Relaxed structures from a DFT study of a Ge dangling bond (backed by two Si and one Ge) near the interface of SiO2 on relaxed Si0.25Ge0.75(001)

They can include metastable forms and reference structures, such as a clean host or a free molecule. Learned potentials proposed many of the starting structures, and made any amorphous part.

A periodic cell (Ge70H3O72Si66, charge -1), relaxed in HSE06:
211
Lattice="11.2212 0 0 0 11.2212 0 0.0683 0.5976 30.4881" pbc="T T T"
O 10.555 5.58 0.113
O 11.139 0.316 0.364
O 3.586 11.12 0.449
Ge 6.678 1.174 0.498
Ge 1.671 7.42 0.493
O 5.378 9.296 0.458
Si 4.8 4.83 0.727
Si 6.685 6.383 0.743
Si 0.974 1.486 0.803
Si 10.089 10.37 0.833
Si 9.632 4.501 0.902
Si 5.883 8.375 1.721
Si 2.765 0.381 1.817
Ge 5.673 2.937 1.929
Ge 2.909 5.818 1.882
Ge 8.344 0.189 2.032
Ge 0.105 8.646 1.97
Ge 11.06 3.041 2.105
Ge 8.313 5.754 2.341
Ge 4.172 1.61 3.331
Ge 1.458 4.41 3.34
Ge 4.3 7.272 3.289
Ge 7.048 9.822 3.326
Ge 1.586 10.035 3.318
Ge 9.865 7.279 3.432
Ge 9.712 1.601 3.516
Ge 7.009 4.191 3.595
Ge 0.038 0.142 4.748
Si 2.917 8.631 4.749
Ge 5.587 11.311 4.689
Si 2.829 3.011 4.762
Ge 0.032 5.788 4.785
Ge 5.568 5.751 4.794
Si 8.477 8.617 4.832
Si 8.439 2.942 4.992
Ge 1.435 1.601 6.138
Ge 1.475 7.231 6.129
Ge 7.062 7.172 6.149
Ge 6.996 1.49 6.194
Si 4.173 4.369 6.177
Si 9.858 4.385 6.207
Si 4.23 9.98 6.16
Si 9.855 9.987 6.174
Ge 2.845 0.163 7.55
Ge 5.631 8.599 7.543
Ge 0.026 2.989 7.574
Ge 5.588 2.967 7.556
Ge 2.819 5.777 7.57
Ge 8.459 5.769 7.584
Ge 0.026 8.601 7.564
Ge 8.463 11.349 7.587
Ge 4.201 1.586 9.017
Ge 9.838 1.583 9
Ge 7.048 4.339 8.991
Ge 1.433 4.366 9.012
Ge 4.221 7.203 8.982
Ge 9.829 7.203 9.013
Ge 1.45 9.981 9.006
Ge 7.05 9.956 9.005
Si 2.839 3.001 10.406
Si 8.466 2.977 10.39
Ge 11.21 5.744 10.413
Ge 5.607 5.76 10.383
Si 2.852 8.592 10.395
Si 8.43 8.592 10.402
Ge 5.635 11.383 10.409
Ge 11.243 11.384 10.422
Si 9.801 9.969 11.743
Ge 1.456 1.621 11.809
Ge 7.078 1.605 11.795
Si 9.813 4.334 11.79
Si 4.207 4.374 11.771
Ge 1.449 7.164 11.762
Ge 7.028 7.184 11.781
Si 4.232 9.968 11.76
Ge 11.167 8.543 13.089
Ge 11.236 3.016 13.233
Ge 5.657 3.069 13.163
Ge 2.814 5.715 13.209
Ge 8.415 5.727 13.162
Ge 5.58 8.58 13.195
Ge 2.903 11.392 13.159
Ge 8.487 11.379 13.189
Ge 1.38 9.96 14.416
Ge 4.332 1.624 14.579
Ge 9.841 7.083 14.57
Ge 4.128 7.193 14.638
Ge 7.08 9.935 14.58
Ge 9.808 1.633 14.655
Ge 1.412 4.382 14.748
Ge 7.014 4.439 14.707
Si 8.504 8.533 15.92
Si 2.64 8.595 15.92
Ge 0.069 11.363 15.933
Si 2.859 2.89 16.03
Ge 5.757 11.394 15.997
Si 8.511 3.109 16.065
Ge 5.569 5.918 16.127
Ge 11.142 5.754 16.203
Ge 3.755 10.388 17.006
Si 2.023 0.882 17.104
Si 10.316 9.513 17.088
Si 0.804 7.8 17.235
Si 7.24 1.593 17.317
Si 4.264 4.296 17.363
Si 7.088 7.356 17.419
Ge 10.203 3.901 17.657
O 8.391 0.899 18.295
O 7.782 6.238 18.346
Si 5.543 2.665 18.516
O 3.324 5.079 18.504
O 6.513 8.511 18.459
H 3.963 10.024 18.476
O 9.904 9.96 18.625
O 1.854 0.826 18.767
O 4.364 1.586 18.915
O 0.998 7.693 18.892
Si 8.939 5.399 19.126
Si 9.012 11.084 19.361
Si 2.946 1.584 19.687
O 0.936 5.22 19.689
Si 2.42 4.625 19.767
O 9.944 6.544 19.76
O 2.33 3.045 19.87
O 6.132 3.167 19.941
Si 6.675 9.139 19.939
Si 0.311 6.687 19.957
O 7.731 10.352 20.038
O 8.156 4.766 20.436
O 9.968 0.608 20.464
O 5.231 9.68 20.476
Si 6.724 4.256 20.953
O 7.158 8.002 21.003
O 3.22 0.978 21.147
O 5.627 5.443 21.064
O 3.033 5.117 21.168
O 3.993 7.513 21.282
O 0.644 7.16 21.471
Si 4.26 5.979 21.708
Si 4.445 8.997 21.722
Si 10.586 11.476 21.924
O 3.155 9.835 22.195
O 10.095 9.965 22.181
O 0.976 11.469 22.158
Si 2.583 11.35 22.345
O 6.877 3.501 22.369
Si 6.952 8.004 22.604
O 5.559 8.804 22.912
O 9.95 1.252 23.023
Si 0.506 6.907 23.049
O 6.91 6.499 23.172
O 4.239 5.839 23.322
O 11.024 5.493 23.388
O 8.165 8.694 23.364
Si 9.684 9.15 23.493
O 10.764 7.999 23.726
O 3.115 0.662 23.784
O 1.934 6.991 23.789
Si 6.595 3.054 23.881
O 5.228 2.216 24.044
O 7.75 2.021 24.331
Si 9.358 1.961 24.341
O 9.895 3.458 24.381
Si 3.213 6.309 24.478
Si 10.146 5.005 24.649
Si 7.176 5.922 24.659
Si 4.103 1.385 24.845
O 6.574 4.417 24.779
O 8.773 5.83 24.847
O 9.673 10.063 24.789
O 2.807 5.019 25.346
O 3.928 7.391 25.441
O 9.818 1.216 25.706
O 3.223 2.45 25.672
O 6.521 6.977 25.716
O 4.76 11.581 25.935
O 10.976 5.176 26.018
Si 10.229 10.908 25.999
O 0.621 10.773 26.112
Si 3.232 3.88 26.395
Si 5.188 7.594 26.433
O 5.224 9.161 26.858
O 4.657 4.201 27.079
Si 4.515 10.587 27.204
O 9.589 10.307 27.359
O 2.91 10.437 27.367
Si 1.429 11.027 27.494
O 2.192 3.836 27.605
Si 10.732 5.086 27.6
O 1.329 1.379 27.796
O 5.003 6.723 27.786
O 9.231 5.586 27.962
O 10.947 3.56 28.14
Si 5.237 5.178 28.22
O 6.799 4.775 28.345
O 0.583 6.09 28.295
Si 1.18 2.867 28.376
O 5.041 11.163 28.646
Si 10.31 9.758 28.695
O 0.646 10.234 28.669
O 10.354 8.161 28.861
Si 8.07 5.441 29.074
Si 0.176 7.084 29.511
H 7.433 2.318 29.738
O 4.521 4.989 29.656
O 7.534 6.837 29.747
O 1.56 2.832 29.936
O 9.507 10.387 29.939
O 8.664 4.484 30.258
Si 5.103 11.336 30.285
H 2.743 9.03 30.432

A periodic cell (Ge70H3O72Si66, charge +1), relaxed in HSE06:
211
Lattice="11.2212 0 0 0 11.2212 0 0.0683 0.5976 30.4881" pbc="T T T"
O 10.579 5.563 0.121
O 11.146 0.307 0.375
Ge 6.686 1.166 0.497
Ge 1.68 7.415 0.485
O 5.383 9.292 0.469
O 3.592 11.114 0.458
Si 4.806 4.822 0.727
Si 6.691 6.375 0.741
Si 0.978 1.479 0.808
Si 10.092 10.363 0.831
Si 9.642 4.492 0.9
Si 5.892 8.366 1.721
Si 2.771 0.377 1.819
Ge 5.683 2.929 1.924
Ge 2.914 5.814 1.877
Ge 8.351 0.183 2.031
Ge 0.113 8.637 1.963
Ge 11.064 3.034 2.111
Ge 8.322 5.749 2.337
Ge 4.183 1.606 3.328
Ge 1.469 4.402 3.333
Ge 4.306 7.264 3.286
Ge 7.06 9.815 3.324
Ge 1.592 10.025 3.314
Ge 9.875 7.273 3.425
Ge 9.718 1.593 3.515
Ge 7.021 4.182 3.588
Ge 0.047 0.134 4.74
Si 2.928 8.624 4.744
Ge 5.596 11.302 4.681
Si 2.841 3.006 4.756
Ge 5.578 5.743 4.783
Ge 0.041 5.78 4.775
Si 8.49 8.611 4.826
Si 8.449 2.937 4.99
Ge 1.448 1.592 6.127
Ge 1.485 7.222 6.117
Ge 7.073 7.164 6.136
Ge 7.005 1.481 6.183
Si 4.187 4.362 6.169
Si 9.872 4.378 6.199
Si 4.242 9.973 6.153
Si 9.868 9.98 6.166
Ge 2.857 0.157 7.539
Ge 5.6 2.958 7.543
Ge 5.647 8.591 7.532
Ge 0.043 2.981 7.563
Ge 2.832 5.772 7.557
Ge 8.469 5.763 7.571
Ge 0.041 8.594 7.552
Ge 8.474 11.342 7.574
Ge 4.216 1.578 9.004
Ge 9.852 1.573 8.985
Ge 7.06 4.329 8.974
Ge 1.453 4.358 8.999
Ge 4.234 7.198 8.967
Ge 9.842 7.197 8.995
Ge 7.064 9.95 8.992
Ge 1.468 9.97 8.991
Si 2.859 2.995 10.396
Si 8.479 2.968 10.37
Ge 5.62 5.749 10.366
Ge 11.227 5.742 10.391
Si 2.872 8.587 10.384
Si 8.448 8.586 10.387
Ge 0.038 11.373 10.404
Ge 5.647 11.374 10.395
Ge 1.464 7.156 11.744
Si 4.249 9.961 11.749
Si 9.817 9.961 11.73
Ge 1.482 1.601 11.786
Ge 7.096 1.597 11.775
Si 9.83 4.327 11.756
Si 4.226 4.371 11.764
Ge 7.031 7.186 11.757
Ge 8.436 5.718 13.124
Ge 11.209 8.556 13.075
Ge 2.923 11.384 13.148
Ge 5.665 3.041 13.15
Ge 11.248 3.007 13.19
Ge 2.839 5.724 13.197
Ge 5.594 8.573 13.185
Ge 8.489 11.359 13.169
Ge 1.41 9.959 14.422
Ge 9.818 7.115 14.521
Ge 4.353 1.603 14.577
Ge 9.881 1.577 14.605
Ge 4.145 7.192 14.636
Ge 7.094 9.923 14.57
Ge 1.468 4.312 14.696
Ge 7 4.487 14.666
Si 8.412 2.954 15.945
Si 8.513 8.54 15.932
Si 2.677 8.603 15.925
Si 2.903 2.869 16.04
Ge 0.106 11.345 15.952
Ge 5.77 11.366 15.993
Ge 0.079 5.862 16.1
Ge 5.568 5.927 16.148
Ge 3.786 10.379 17.038
Si 2.062 0.866 17.127
Si 10.312 9.528 17.112
Ge 9.679 4.477 17.293
Si 0.846 7.871 17.276
Si 7.21 1.543 17.365
Si 4.268 4.298 17.38
Si 7.047 7.419 17.424
O 8.429 0.927 18.303
O 7.748 6.302 18.384
Si 5.546 2.678 18.549
O 3.289 5.082 18.479
O 6.488 8.563 18.463
H 3.984 10.026 18.509
O 9.883 9.957 18.642
O 1.871 0.82 18.78
O 1.022 7.71 18.916
O 4.367 1.625 18.988
Si 8.852 5.565 19.293
Si 9.011 11.095 19.391
O 0.876 5.216 19.61
Si 2.928 1.601 19.729
Si 2.376 4.636 19.743
O 2.273 3.057 19.834
O 9.953 6.626 19.8
O 6.257 3.199 19.901
Si 0.34 6.702 19.984
Si 6.648 9.175 19.962
O 7.703 10.389 20.035
O 9.974 0.621 20.472
O 8.14 4.855 20.548
O 5.204 9.706 20.488
Si 6.69 4.269 21.009
O 5.56 5.418 21.047
O 7.139 8.02 21
O 2.967 5.156 21.135
O 3.178 1.022 21.194
O 3.974 7.527 21.265
O 0.691 7.122 21.488
Si 4.206 5.993 21.706
Si 4.416 9.009 21.733
Si 10.562 11.475 21.953
O 3.124 9.848 22.186
O 10.063 9.96 22.166
O 0.949 11.471 22.186
O 6.832 3.485 22.39
Si 2.555 11.359 22.385
Si 6.927 8.008 22.614
O 5.532 8.804 22.911
O 9.901 1.245 23.03
Si 0.503 6.889 23.077
O 6.888 6.494 23.155
O 4.192 5.835 23.308
O 11.024 5.471 23.384
O 8.137 8.706 23.366
Si 9.663 9.148 23.491
O 10.728 7.979 23.69
O 3.097 0.649 23.816
O 1.917 7.001 23.828
Si 6.564 3.05 23.92
O 5.197 2.218 24.063
O 7.725 2.025 24.356
Si 9.333 1.954 24.365
O 9.881 3.446 24.381
Si 3.201 6.306 24.503
Si 10.139 4.991 24.651
Si 7.169 5.929 24.655
O 6.552 4.431 24.783
O 8.767 5.827 24.815
O 9.69 10.059 24.782
Si 4.085 1.379 24.878
O 2.804 5.009 25.356
O 3.939 7.385 25.441
O 9.799 1.203 25.718
O 3.2 2.442 25.695
O 6.529 6.995 25.702
O 10.967 5.172 26.014
Si 10.227 10.897 26.009
O 4.758 11.577 25.951
O 0.619 10.779 26.121
Si 3.225 3.874 26.415
Si 5.195 7.594 26.44
O 5.222 9.158 26.866
O 4.658 4.189 27.083
Si 4.511 10.58 27.22
O 9.583 10.281 27.358
O 2.906 10.433 27.379
Si 1.426 11.025 27.507
O 2.189 3.842 27.626
Si 10.731 5.082 27.6
O 1.329 1.377 27.812
O 5.018 6.71 27.782
O 9.23 5.584 27.959
O 10.944 3.557 28.141
Si 5.243 5.165 28.222
O 6.803 4.758 28.348
O 0.582 6.09 28.287
Si 1.176 2.865 28.387
Si 10.303 9.746 28.701
O 0.638 10.226 28.674
O 5.043 11.157 28.657
O 10.348 8.151 28.882
Si 8.073 5.431 29.073
Si 0.18 7.075 29.509
H 7.446 2.316 29.744
O 4.527 4.984 29.658
O 7.536 6.826 29.749
O 1.555 2.836 29.948
O 9.502 10.386 29.941
O 8.673 4.478 30.258
Si 5.108 11.33 30.291
H 2.756 9.032 30.444

A periodic cell (Ge140H8O144Si132), relaxed in HSE06:
424
Lattice="11.2212 11.2212 0 -11.2212 11.2212 0 0.0683 0.5976 30.4881" pbc="T T T"
O -0.652 5.575 0.109
O -0.652 16.796 0.109
O -0.079 0.309 0.366
O -0.079 11.53 0.366
Ge 1.672 7.418 0.489
O -5.834 9.29 0.462
O 5.387 9.29 0.462
O -7.63 11.109 0.46
O 3.591 11.109 0.46
Ge -4.539 12.391 0.5
Ge 6.682 12.391 0.5
Ge 1.672 18.639 0.489
Si 4.801 4.821 0.726
Si -4.531 6.376 0.742
Si 4.801 16.042 0.726
Si -4.531 17.598 0.742
Si 0.978 1.477 0.805
Si -1.132 10.366 0.829
Si 10.089 10.366 0.829
Si 0.978 12.698 0.805
Si -1.579 4.498 0.895
Si -1.579 15.719 0.895
Si -5.332 8.368 1.724
Si 5.89 8.368 1.724
Si -8.455 11.593 1.821
Si 2.766 11.593 1.821
Ge 2.907 5.81 1.874
Ge -5.548 14.152 1.929
Ge 5.673 14.152 1.929
Ge 2.907 17.031 1.874
Ge 0.103 8.638 1.964
Ge -2.874 11.409 2.03
Ge 8.347 11.409 2.03
Ge 0.103 19.859 1.964
Ge -0.157 3.037 2.1
Ge -0.157 14.258 2.1
Ge -2.898 5.749 2.332
Ge -2.898 16.97 2.332
Ge 1.462 4.401 3.334
Ge -6.929 7.27 3.28
Ge 4.292 7.27 3.28
Ge -4.159 9.816 3.323
Ge 7.062 9.816 3.323
Ge -9.635 10.022 3.314
Ge 1.586 10.022 3.314
Ge -7.052 12.831 3.329
Ge 4.17 12.831 3.329
Ge 1.462 15.622 3.334
Ge -1.358 7.276 3.429
Ge -1.358 18.497 3.429
Ge -1.51 1.605 3.509
Ge -1.51 12.826 3.509
Ge -4.203 15.409 3.585
Ge 7.019 15.409 3.585
Ge 0.042 0.142 4.737
Ge -5.628 11.309 4.681
Ge 5.594 11.309 4.681
Ge 0.042 11.363 4.737
Si 2.831 3.008 4.765
Ge -5.648 5.754 4.779
Ge 0.035 5.783 4.777
Ge 5.573 5.754 4.779
Si -8.307 8.623 4.751
Si -2.741 8.612 4.836
Si 2.915 8.623 4.751
Si 8.48 8.612 4.836
Si 2.831 14.229 4.765
Ge 0.035 17.004 4.777
Si -2.78 2.94 4.99
Si -2.78 14.161 4.99
Ge 1.438 1.594 6.134
Ge -4.158 7.165 6.146
Ge 1.476 7.223 6.126
Si -6.986 9.977 6.15
Si 4.235 9.977 6.15
Ge 1.438 12.815 6.134
Ge -4.158 18.386 6.146
Ge 1.476 18.444 6.126
Si -1.357 4.381 6.199
Si 4.182 4.371 6.165
Si -1.356 9.986 6.164
Si 9.865 9.986 6.164
Ge -4.223 12.706 6.188
Ge 6.999 12.706 6.188
Si -1.357 15.602 6.199
Si 4.182 15.592 6.165
Ge -5.587 8.597 7.539
Ge 5.634 8.597 7.539
Ge -8.369 11.377 7.546
Ge 2.852 11.377 7.546
Ge -5.629 14.188 7.549
Ge 5.592 14.188 7.549
Ge 0.032 2.985 7.57
Ge -2.758 5.762 7.58
Ge 2.828 5.773 7.564
Ge 0.029 8.599 7.561
Ge -2.75 11.344 7.579
Ge 8.472 11.344 7.579
Ge 0.032 14.206 7.57
Ge -2.757 16.983 7.58
Ge 2.828 16.994 7.564
Ge 0.029 19.82 7.561
Ge -1.38 1.579 8.991
Ge 1.445 4.359 9.002
Ge -6.996 7.2 8.974
Ge -1.389 7.201 9.004
Ge 4.225 7.2 8.974
Ge -9.762 9.973 8.999
Ge -4.16 9.95 8.994
Ge 1.459 9.973 8.999
Ge 7.061 9.95 8.994
Ge -7.016 12.807 9.008
Ge -1.38 12.801 8.991
Ge 4.206 12.807 9.008
Ge -4.166 15.552 8.984
Ge 1.445 15.581 9.002
Ge 7.055 15.552 8.984
Ge -1.389 18.422 9.004
Ge 0 5.743 10.399
Si -2.787 8.587 10.399
Si 2.858 8.585 10.395
Ge -5.575 11.382 10.396
Ge 0.03 11.38 10.411
Ge 5.646 11.382 10.396
Si -8.376 14.217 10.406
Si -2.75 14.19 10.388
Si 2.845 14.217 10.406
Si 8.472 14.19 10.388
Ge -5.607 16.978 10.373
Ge 0 16.964 10.399
Ge 5.614 16.978 10.373
Si -2.787 19.809 10.399
Si 2.858 19.806 10.395
Ge 0.03 22.601 10.411
Si -6.977 9.966 11.745
Si -1.41 9.966 11.734
Si 4.244 9.966 11.745
Si -1.41 21.187 11.734
Si -1.396 4.332 11.773
Ge -4.193 7.181 11.773
Ge 1.455 7.155 11.758
Ge -9.761 12.834 11.801
Ge -4.137 12.819 11.791
Ge 1.46 12.834 11.801
Ge 7.085 12.819 11.791
Si -7.004 15.593 11.763
Si -1.396 15.553 11.773
Si 4.217 15.593 11.763
Ge -4.193 18.402 11.773
Ge 1.455 18.376 11.758
Ge -2.795 5.723 13.145
Ge -0.037 8.548 13.085
Ge -8.307 11.386 13.145
Ge 2.914 11.386 13.145
Ge -2.795 16.944 13.145
Ge -0.037 19.769 13.085
Ge 0.019 3.013 13.221
Ge 2.831 5.716 13.207
Ge -5.637 8.578 13.189
Ge 5.585 8.579 13.189
Ge -2.731 11.364 13.183
Ge 8.491 11.364 13.183
Ge 0.019 14.235 13.221
Ge -5.564 14.28 13.16
Ge 5.657 14.28 13.16
Ge 2.831 16.937 13.207
Ge 1.4 9.96 14.412
Ge 1.4 21.181 14.412
Ge -1.383 7.093 14.547
Ge -1.383 18.314 14.547
Ge 4.133 7.2 14.636
Ge -4.129 9.917 14.575
Ge 7.092 9.917 14.575
Ge -6.878 12.827 14.574
Ge -1.378 12.821 14.636
Ge 4.343 12.827 14.574
Ge 9.844 12.821 14.636
Ge 4.132 18.422 14.636
Ge 1.451 4.344 14.727
Ge 1.452 15.566 14.727
Ge -4.22 15.681 14.682
Ge 7.002 15.681 14.682
Si -2.71 8.524 15.932
Si 2.656 8.606 15.925
Ge 0.098 11.346 15.942
Si -2.71 19.745 15.932
Si 2.656 19.827 15.925
Ge 0.098 22.568 15.942
Ge -5.459 11.367 15.99
Ge 5.762 11.367 15.99
Si -8.325 14.097 16.038
Si 2.897 14.097 16.038
Si -2.792 14.24 15.99
Si 8.429 14.24 15.99
Ge 0.013 5.819 16.131
Ge 5.566 5.929 16.137
Ge 0.013 17.04 16.131
Ge 5.566 17.15 16.137
Ge -7.447 10.382 17.028
Ge 3.774 10.382 17.028
Si -0.908 9.518 17.1
Si -9.168 12.092 17.116
Si 2.053 12.092 17.116
Si -0.908 20.739 17.1
Si 0.822 7.837 17.256
Si -4.007 12.776 17.34
Si 7.214 12.776 17.34
Si 0.822 19.058 17.256
Si -4.157 7.386 17.427
Si 7.064 7.386 17.427
Si -6.95 15.523 17.376
Si 4.271 15.523 17.376
Ge -1.31 4.204 17.487
Ge -1.31 15.425 17.487
H -0.289 3.162 17.968
H -0.289 14.383 17.968
O -2.809 12.141 18.297
O 8.412 12.141 18.297
O -3.468 6.27 18.378
O -3.468 17.491 18.378
O 3.302 5.076 18.495
O -4.721 8.543 18.461
O 6.501 8.543 18.461
H -7.248 10.027 18.499
H 3.973 10.027 18.499
Si -5.675 13.895 18.534
Si 5.546 13.895 18.534
O 3.302 16.297 18.495
O -1.329 9.96 18.632
O -1.329 21.181 18.632
O -9.361 12.047 18.774
O 1.861 12.047 18.774
O 1.012 7.712 18.905
O 1.011 18.933 18.905
O -6.863 12.842 18.959
O 4.358 12.842 18.959
Si -2.334 5.498 19.224
Si -2.334 16.719 19.224
Si -2.21 11.092 19.374
Si 9.011 11.092 19.374
O 0.903 5.229 19.651
Si -8.292 12.82 19.713
Si 2.929 12.82 19.713
O 0.903 16.451 19.651
Si 2.391 4.634 19.759
O -1.274 6.6 19.781
Si 2.391 15.856 19.759
O -1.274 17.821 19.781
O 2.284 3.055 19.86
O 2.284 14.276 19.86
O -5.008 14.4 19.919
O 6.213 14.4 19.919
Si 0.326 6.708 19.974
Si -4.559 9.161 19.951
Si 6.662 9.161 19.951
O -3.505 10.376 20.035
O 7.716 10.376 20.035
Si 0.326 17.929 19.974
O -3.068 4.819 20.507
O -6.003 9.696 20.484
O 5.218 9.696 20.484
O -1.248 11.838 20.465
O 9.973 11.838 20.465
O -3.068 16.041 20.507
O -4.071 8.014 21.002
O 7.15 8.014 21.002
Si -4.511 15.483 20.986
Si 6.71 15.483 20.986
O -5.631 16.645 21.055
O 5.59 16.645 21.055
O 2.996 5.141 21.154
O -8.027 12.224 21.173
O 3.195 12.224 21.173
O 2.996 16.362 21.154
O 3.989 7.52 21.278
O 3.989 18.742 21.278
O 0.666 7.155 21.482
O 0.666 18.376 21.482
Si 4.233 5.985 21.709
Si -6.788 9.005 21.73
Si 4.433 9.005 21.73
Si 4.233 17.206 21.709
Si -0.649 11.476 21.937
Si 10.572 11.476 21.937
O -8.08 9.842 22.192
O 3.141 9.842 22.192
O -1.149 9.965 22.171
O -10.26 11.466 22.174
O 0.961 11.466 22.174
O -1.149 21.186 22.171
Si -8.654 11.355 22.367
Si 2.568 11.355 22.367
O -4.365 14.714 22.384
O 6.856 14.714 22.384
Si -4.28 8.006 22.61
Si 6.941 8.006 22.61
O -5.672 8.808 22.914
O 5.55 8.808 22.914
O -1.297 12.473 23.022
O 9.924 12.473 23.022
Si 0.507 6.909 23.066
Si 0.507 18.13 23.066
O -4.327 6.495 23.163
O -4.327 17.716 23.163
O 4.216 5.834 23.317
O 4.216 17.055 23.317
O -0.2 5.495 23.385
O -3.065 8.69 23.369
O 8.156 8.69 23.369
O -0.2 16.716 23.385
Si -1.547 9.154 23.494
Si -1.547 20.375 23.494
O -0.464 8.005 23.718
O -0.464 19.226 23.718
O 1.93 6.999 23.807
O -8.116 11.877 23.802
O 3.105 11.877 23.802
O 1.93 18.22 23.807
Si -4.641 14.273 23.905
Si 6.581 14.273 23.905
O -6.009 13.44 24.055
O 5.212 13.441 24.055
O -3.484 13.242 24.347
Si -1.875 13.183 24.349
O 7.737 13.242 24.347
Si 9.346 13.183 24.349
O -1.341 3.46 24.364
O -1.341 14.681 24.364
Si 3.208 6.307 24.492
Si 3.208 17.529 24.492
Si -1.081 5.003 24.645
Si -1.081 16.224 24.645
Si -4.049 5.927 24.657
Si -4.049 17.149 24.657
O -2.451 5.836 24.831
O -1.549 10.075 24.783
O -4.655 15.646 24.784
O 6.566 15.646 24.784
O -2.451 17.057 24.831
O -1.549 21.296 24.783
Si -7.127 12.604 24.863
Si 4.094 12.604 24.863
O 2.803 5.015 25.353
O 3.934 7.388 25.442
O 2.803 16.236 25.353
O 3.934 18.609 25.442
O -4.696 6.988 25.709
O 6.525 6.988 25.709
O -1.403 12.443 25.708
O 9.818 12.443 25.708
O -8.011 13.669 25.683
O 3.21 13.669 25.683
O -6.462 11.581 25.944
O 4.76 11.581 25.944
O -0.252 5.166 26.012
Si -0.992 10.912 26.001
Si 10.229 10.912 26.001
O -0.251 16.387 26.012
O 0.62 10.776 26.112
O 0.62 21.997 26.112
Si 3.227 3.879 26.406
Si -6.029 7.595 26.437
Si 5.192 7.595 26.437
Si 3.227 15.1 26.406
O -5.998 9.161 26.862
O 5.223 9.161 26.862
O -6.563 15.419 27.078
O 4.658 15.419 27.078
Si -6.708 10.585 27.212
Si 4.513 10.585 27.212
O -1.635 10.304 27.356
O 9.586 10.304 27.356
O -8.313 10.435 27.37
O 2.908 10.435 27.37
Si -9.794 11.027 27.496
Si 1.427 11.027 27.496
O 2.192 3.84 27.618
Si -0.489 5.083 27.597
O 2.192 15.061 27.618
Si -0.49 16.304 27.597
O 5.011 6.718 27.785
O -9.893 12.6 27.799
O 1.329 12.6 27.799
O 5.011 17.939 27.785
O -1.991 5.584 27.957
O -1.991 16.806 27.957
O -0.274 3.559 28.143
O -0.274 14.78 28.143
Si -5.98 16.393 28.22
Si 5.241 16.393 28.22
O 0.583 6.092 28.283
O -4.419 15.988 28.344
O 6.802 15.988 28.344
O 0.583 17.313 28.283
Si 1.179 2.865 28.382
Si 1.179 14.086 28.382
Si -0.915 9.755 28.693
O 0.642 10.232 28.667
O -6.181 11.159 28.652
O 5.04 11.159 28.652
Si -0.915 20.976 28.693
O 0.642 21.453 28.667
O -0.871 8.158 28.86
O -0.871 19.379 28.86
Si -3.149 5.437 29.071
Si -3.149 16.658 29.071
Si 0.179 7.083 29.501
Si 0.179 18.305 29.501
O -3.687 6.832 29.745
H -3.787 13.544 29.742
H 7.434 13.544 29.742
O -6.696 16.205 29.655
O 4.525 16.205 29.655
O -3.687 18.053 29.745
O 1.561 2.829 29.942
O -1.717 10.385 29.937
O 9.504 10.385 29.937
O 1.561 14.05 29.942
O -2.55 4.482 30.255
Si -6.114 11.329 30.289
Si 5.107 11.329 30.289
O -2.55 15.703 30.255
H 2.747 9.032 30.438
H 2.747 20.253 30.438
